Relaxed point defects in Mg2MoO5 (C2/m)

Each is one defect in a periodic cell, named by the atoms that it adds and removes. Nearby atoms may have rearranged, and its site needn't be the most stable one. Unless it was free, the lattice is the bulk crystal's, which may come from another functional.

One interstitial He atom (HeMg16Mo8O40), relaxed in r2SCAN with the lattice free:
65
Lattice="9.8802 -0.0003 -0.0652 4.0712 6.5011 -7.0307 -4.0716 6.5021 7.0314" pbc="T T T"
O 5.423 6.529 -6.704
O 10.243 6.54 -6.093
Mg 3.774 6.529 -5.686
O 7.868 5.091 -5.359
O 7.856 7.973 -5.345
Mo 8.841 6.534 -5.007
O 4.543 6.527 -3.794
O 4.317 3.279 -3.29
O 9.368 6.526 -3.347
O 4.353 9.781 -3.302
Mo 10.062 3.28 -2.175
Mo 10.05 9.781 -2.168
Mo 5.071 6.534 -2.135
O 6.045 5.091 -1.784
O 6.056 7.973 -1.796
O 1.148 1.838 -1.732
O 1.149 4.722 -1.732
O 1.14 8.341 -1.733
O 1.141 11.222 -1.733
Mg 10.138 6.529 -1.455
Mg 5.161 3.28 -1.425
Mg 5.167 9.781 -1.43
O 8.623 3.281 -1.138
O 8.623 9.782 -1.114
O 3.67 6.539 -1.048
O 3.543 3.28 -0.364
O 8.489 6.53 -0.438
O 3.542 9.781 -0.37
Mg 7.389 1.653 -0.093
Mg 7.39 4.905 -0.094
Mg 7.392 8.156 -0.096
Mg 7.392 11.406 -0.097
Mg 2.449 1.655 -0.015
Mg 2.449 4.905 -0.014
Mg 2.452 8.155 -0.017
Mg 2.451 11.408 -0.017
O 6.299 3.279 0.26
O 1.352 6.531 0.327
O 6.298 9.781 0.254
O 6.172 6.522 0.937
O 1.217 3.28 1.003
O 1.217 9.782 1.028
Mg 4.674 3.28 1.32
Mg -0.297 6.532 1.345
Mg 4.68 9.781 1.315
O 8.7 1.839 1.622
O 8.7 4.72 1.623
O 8.692 8.339 1.621
O 8.692 11.224 1.622
O 3.785 5.088 1.685
O 3.796 7.969 1.673
Mo 4.77 6.527 2.024
Mo -0.209 3.28 2.057
Mo -0.222 9.782 2.064
O 5.488 3.28 3.192
O 0.472 6.534 3.237
O 5.523 9.782 3.179
He 2.88 9.769 3.458
O 5.298 6.533 3.683
Mo 0.999 6.528 4.897
O 1.984 5.089 5.236
O 1.974 7.969 5.248
Mg 6.066 6.532 5.575
O -0.402 6.525 5.983
O 4.418 6.532 6.593
